Relaxed crystal structures

ThNiSi (I41md), relaxed in r2SCAN+rVV10:
{"group": "I4_1md", "cell": {"a": 4.073, "c": 13.917}, "sites": [["Th", "4a", 0, 0, 0], ["Ni", "4a", 0, 0, 0.5896], ["Si", "4a", 0, 0, 0.4199]]}

ThCu2Si2 (I4/mmm), relaxed in r2SCAN+rVV10:
{"group": "I4/mmm", "cell": {"a": 4.106, "c": 9.717}, "sites": [["Th", "2a", 0, 0, 0], ["Cu", "4d", 0, 0.5, 0.25], ["Si", "4e", 0, 0, 0.3772]]}

La2ThSi2 (P4/mbm), relaxed in r2SCAN+rVV10:
{"group": "P4/mbm", "cell": {"a": 7.84, "c": 4.402}, "sites": [["Th", "2a", 0, 0, 0], ["La", "4h", 0.1785, 0.6785, 0.5], ["Si", "4g", 0.3892, 0.8892, 0]]}

CaThSi2 (Pmmn), relaxed in r2SCAN+rVV10:
{"group": "Pmmn", "origin": 2, "cell": {"a": 4.463, "b": 3.939, "c": 10.831}, "sites": [["Ca", "2a", 0.25, 0.25, 0.8933], ["Si", "2a", 0.25, 0.25, 0.1818], ["Th", "2b", 0.25, 0.75, 0.61], ["Si", "2b", 0.25, 0.75, 0.3233]]}

CaSi (Cmcm), relaxed in r2SCAN+rVV10:
{"group": "Cmcm", "cell": {"a": 4.531, "b": 10.659, "c": 3.893}, "sites": [["Ca", "4c", 0, 0.1386, 0.25], ["Si", "4c", 0, 0.4311, 0.25]]}

CaThSi3 (Cmcm), relaxed in r2SCAN+rVV10:
{"group": "Cmcm", "cell": {"a": 4.311, "b": 24.915, "c": 3.98}, "sites": [["Ca", "4c", 0, 0.7975, 0.25], ["Th", "4c", 0, 0.0692, 0.25], ["Si", "4c", 0, 0.6727, 0.25], ["Si", "4c", 0, 0.3819, 0.25], ["Si", "4c", 0, 0.4759, 0.25]]}

CaThSi2 (Pmmn), relaxed in r2SCAN+rVV10:
{"group": "Pmmn", "origin": 2, "cell": {"a": 4.479, "b": 3.926, "c": 21.567}, "sites": [["Ca", "2a", 0.25, 0.25, 0.9447], ["Ca", "2b", 0.25, 0.75, 0.8069], ["Th", "2b", 0.25, 0.75, 0.3035], ["Th", "2a", 0.25, 0.25, 0.4437], ["Si", "2a", 0.25, 0.25, 0.09], ["Si", "2b", 0.25, 0.75, 0.1596], ["Si", "2b", 0.25, 0.75, 0.6632], ["Si", "2a", 0.25, 0.25, 0.5891]]}

ThCoSi (I41md), relaxed in r2SCAN+rVV10:
{"group": "I4_1md", "cell": {"a": 4.096, "c": 13.669}, "sites": [["Th", "4a", 0, 0, 0], ["Co", "4a", 0, 0, 0.5927], ["Si", "4a", 0, 0, 0.422]]}

CaThSi3 (Cmmm), relaxed in r2SCAN+rVV10:
{"group": "Cmmm", "cell": {"a": 8.101, "b": 13.847, "c": 4.123}, "sites": [["Ca", "2a", 0, 0, 0], ["Ca", "2b", 0.5, 0, 0], ["Th", "4e", 0.25, 0.25, 0], ["Si", "4j", 0, 0.1708, 0.5], ["Si", "8q", 0.2554, 0.0861, 0.5]]}
